Relaxed structures: P-3m1 La2O2S(0001) on F-43m GaAs(111)A

4 cells of La2O2S(0001) on 4 of GaAs(111)A, with [2-1-10] along [10-1]; the film is strained by −1.2% and −1.2% in the plane and +1.1% along its normal. The learned potential PET-MAD placed the film on the substrate, for up to three pairs of terminations. DFT then relaxed up to 6 Å on each side of the interface, with the rest of the substrate held and the rest of the film rigid, and the same atoms of each slab alone.

The interface (28 As, 28 Ga, 24 La, 24 O and 12 S atoms), relaxed in r2SCAN+rVV10:
116
Lattice="7.9899 0 0 3.9949 6.9194 0 0 0 56" pbc="T T F"
Ga 7.988 0.003 6.739
As 3.997 2.302 7.604
As 7.989 2.205 8.029
As 5.909 5.815 8.018
As 10.079 5.814 8.025
Ga 3.997 0.145 8.686
Ga 2.13 3.381 8.681
Ga 5.86 3.387 8.686
Ga 4.004 6.919 9.247
As 5.996 3.461 11.214
As 9.984 3.462 11.211
As 7.991 6.913 11.213
As 3.994 6.918 11.55
Ga 1.998 1.153 12.103
Ga 5.992 1.153 12.103
Ga 3.995 4.613 12.103
Ga 7.99 4.613 12.103
As 1.998 1.153 14.549
As 5.992 1.153 14.549
As 3.995 4.613 14.549
As 7.99 4.613 14.549
Ga 3.995 2.307 15.365
Ga 7.99 2.307 15.365
Ga 5.992 5.766 15.365
Ga 9.987 5.766 15.365
As 3.995 2.307 17.811
As 7.99 2.307 17.811
As 5.992 5.766 17.811
As 9.987 5.766 17.811
Ga 0 0 18.627
Ga 3.995 0 18.627
Ga 1.998 3.46 18.627
Ga 5.992 3.46 18.627
As 0 0 21.073
As 3.995 0 21.073
As 1.998 3.46 21.073
As 5.992 3.46 21.073
Ga 1.998 1.153 21.889
Ga 5.992 1.153 21.889
Ga 3.995 4.613 21.889
Ga 7.99 4.613 21.889
As 1.986 1.146 24.329
As 6.012 1.151 24.328
As 4.003 4.63 24.328
As 8.004 4.621 24.351
Ga 3.998 2.308 25.067
Ga 7.994 2.316 25.179
Ga 6.003 5.765 25.179
Ga 10 5.773 25.188
As 3.99 2.303 27.523
As 7.987 2.06 27.617
As 5.778 5.886 27.617
As 10.256 5.921 27.626
Ga 6.105 3.524 28.072
Ga 9.875 3.544 28.069
Ga 8.007 6.78 28.069
O 4.006 0.016 30.088
O 2.018 3.461 30.088
O 5.987 3.456 30.089
O 0.014 0.007 30.466
La 4.001 2.309 30.72
La 7.999 2.262 30.742
La 5.959 5.795 30.743
La 10.043 5.797 30.745
S 2.042 1.178 32.702
S 5.965 1.179 32.702
S 4.004 4.575 32.702
S 7.998 4.617 32.68
La 0.007 0.003 34.655
La 4.002 0.004 34.657
La 2.005 3.463 34.657
La 5.999 3.463 34.657
O 4.003 2.31 35.305
O 7.998 2.31 35.305
O 6 5.77 35.305
O 9.995 5.77 35.305
O 0.008 0.004 37.097
O 4.003 0.004 37.097
O 2.005 3.463 37.097
O 6 3.463 37.097
La 4.003 2.31 37.744
La 7.998 2.31 37.744
La 6 5.77 37.744
La 9.995 5.77 37.744
S 2.005 1.157 39.705
S 6 1.157 39.705
S 4.003 4.616 39.705
S 7.998 4.616 39.705
La 0.008 0.004 41.665
La 4.003 0.004 41.665
La 2.005 3.463 41.665
La 6 3.463 41.665
O 4.003 2.31 42.313
O 7.998 2.31 42.313
O 6 5.77 42.313
O 9.995 5.77 42.313
O 0.008 0.004 44.105
O 4.003 0.004 44.105
O 2.005 3.463 44.105
O 6 3.463 44.105
La 3.997 2.313 44.749
La 7.991 2.313 44.749
La 5.994 5.772 44.749
La 9.989 5.772 44.749
S 2.001 1.156 46.72
S 5.996 1.156 46.72
S 3.998 4.615 46.72
S 7.993 4.615 46.72
La 3.997 0.006 48.702
La 7.992 0.006 48.702
La 5.995 3.466 48.702
La 9.99 3.466 48.702
O 3.998 2.313 49.29
O 7.993 2.313 49.29
O 5.996 5.773 49.29
O 9.991 5.773 49.29

The strained slab of P-3m1 La2O2S(0001) alone (24 La, 24 O and 12 S atoms), relaxed in r2SCAN+rVV10:
60
Lattice="7.9899 0 0 3.9949 6.9194 0 0 0 33.6" pbc="T T F"
O 2.001 3.459 7.234
O 5.996 3.459 7.234
O 3.998 6.919 7.234
O 7.993 6.919 7.234
La 3.999 2.307 7.826
La 7.994 2.307 7.826
La 5.996 5.766 7.826
La 9.991 5.766 7.826
S 2.001 1.153 9.787
S 5.996 1.153 9.787
S 3.999 4.613 9.787
S 7.994 4.613 9.787
La 0.003 -0.001 11.748
La 3.998 -0.001 11.748
La 2.001 3.459 11.748
La 5.996 3.459 11.748
O 3.999 2.306 12.399
O 7.994 2.306 12.399
O 5.997 5.766 12.399
O 9.992 5.766 12.399
O 0.004 0 14.191
O 3.999 0 14.191
O 2.002 3.46 14.191
O 5.997 3.46 14.191
La 3.999 2.306 14.838
La 7.994 2.306 14.838
La 5.997 5.766 14.838
La 9.992 5.766 14.838
S 2.002 1.153 16.799
S 5.997 1.153 16.799
S 4 4.613 16.799
S 7.995 4.613 16.799
La 0.005 0 18.759
La 3.999 0 18.759
La 2.002 3.46 18.759
La 5.997 3.46 18.759
O 3.999 2.306 19.407
O 7.994 2.306 19.407
O 5.997 5.766 19.407
O 9.992 5.766 19.407
O 0.004 0 21.199
O 3.999 0 21.199
O 2.002 3.46 21.199
O 5.997 3.46 21.199
La 3.993 2.309 21.843
La 7.988 2.309 21.843
La 5.991 5.769 21.843
La 9.986 5.769 21.843
S 1.998 1.152 23.814
S 5.992 1.152 23.814
S 3.995 4.612 23.814
S 7.99 4.612 23.814
La 3.994 0.002 25.796
La 7.989 0.002 25.796
La 5.992 3.462 25.796
La 9.986 3.462 25.796
O 3.995 2.309 26.384
O 7.99 2.309 26.384
O 5.992 5.769 26.384
O 9.987 5.769 26.384

The interface (28 As, 28 Ga, 24 La, 24 O and 12 S atoms), relaxed in r2SCAN+rVV10:
116
Lattice="7.9899 0 0 3.9949 6.9194 0 0 0 57.6" pbc="T T F"
As 4.051 2.331 7.221
As 7.944 2.33 7.223
As 5.997 5.704 7.218
Ga 0.418 0.232 8.319
Ga 3.59 0.231 8.316
Ga 2.004 2.982 8.317
Ga 5.997 3.459 8.298
As 9.989 3.481 10.726
As 8.008 6.909 10.729
As 11.969 6.908 10.729
As 5.994 3.458 10.752
Ga 5.993 1.17 11.55
Ga 7.975 4.605 11.55
Ga 1.998 1.155 11.554
Ga 4.011 4.605 11.551
As 1.998 1.153 14.008
As 5.992 1.153 14.008
As 3.995 4.613 14.008
As 7.99 4.613 14.008
Ga 3.995 2.307 14.823
Ga 7.99 2.307 14.823
Ga 5.992 5.766 14.823
Ga 9.987 5.766 14.823
As 3.995 2.307 17.269
As 7.99 2.307 17.269
As 5.992 5.766 17.269
As 9.987 5.766 17.269
Ga 0 0 18.085
Ga 3.995 0 18.085
Ga 1.998 3.46 18.085
Ga 5.992 3.46 18.085
As 0 0 20.531
As 3.995 0 20.531
As 1.998 3.46 20.531
As 5.992 3.46 20.531
Ga 1.998 1.153 21.347
Ga 5.992 1.153 21.347
Ga 3.995 4.613 21.347
Ga 7.99 4.613 21.347
As 1.998 1.153 23.793
As 5.992 1.153 23.793
As 3.995 4.613 23.793
As 7.99 4.613 23.793
Ga 7.983 2.311 24.497
Ga 3.999 2.311 24.614
Ga 5.99 5.761 24.623
Ga 10.005 5.756 24.712
As 7.702 2.477 26.854
As 4.071 2.361 27.072
As 5.958 5.695 27.088
As 10.109 5.695 27.311
Ga 8.012 6.902 27.361
Ga 1.87 3.163 27.742
Ga 0.174 0.271 27.757
Ga 5.959 3.492 28.48
As 8.821 1.822 29.654
O 1.927 1.177 31.062
O 3.789 4.721 31.309
O 5.775 1.152 31.37
O 7.873 4.783 31.375
La 5.881 3.514 31.745
La 7.749 0.035 31.904
La 3.857 0.069 31.946
La 9.828 3.635 31.907
S 3.821 2.406 33.831
S 7.835 2.382 33.808
S 5.807 5.847 33.831
S 9.831 5.845 33.876
La 1.829 1.236 35.789
La 5.824 1.243 35.799
La 3.831 4.694 35.801
La 7.816 4.693 35.799
O 3.827 0.084 36.445
O 7.822 0.084 36.445
O 5.824 3.543 36.445
O 9.819 3.543 36.445
O 1.829 1.237 38.237
O 5.824 1.237 38.237
O 3.827 4.697 38.237
O 7.822 4.697 38.237
La 3.827 0.084 38.885
La 7.822 0.084 38.885
La 5.824 3.543 38.885
La 9.819 3.543 38.885
S 3.827 2.39 40.845
S 7.822 2.39 40.845
S 5.824 5.85 40.845
S 9.819 5.85 40.845
La 1.829 1.237 42.806
La 5.824 1.237 42.806
La 3.827 4.697 42.806
La 7.822 4.697 42.806
O 3.827 0.084 43.453
O 7.822 0.084 43.453
O 5.824 3.543 43.453
O 9.819 3.543 43.453
O 1.829 1.237 45.245
O 5.824 1.237 45.245
O 3.827 4.697 45.245
O 7.822 4.697 45.245
La 3.82 0.086 45.889
La 7.815 0.086 45.889
La 5.818 3.546 45.889
La 9.813 3.546 45.889
S 3.822 2.389 47.861
S 7.817 2.389 47.861
S 5.82 5.849 47.861
S 9.815 5.849 47.861
La 1.824 1.239 49.843
La 5.819 1.239 49.843
La 3.821 4.699 49.843
La 7.816 4.699 49.843
O 3.822 0.087 50.43
O 7.817 0.087 50.43
O 5.82 3.546 50.43
O 9.815 3.546 50.43
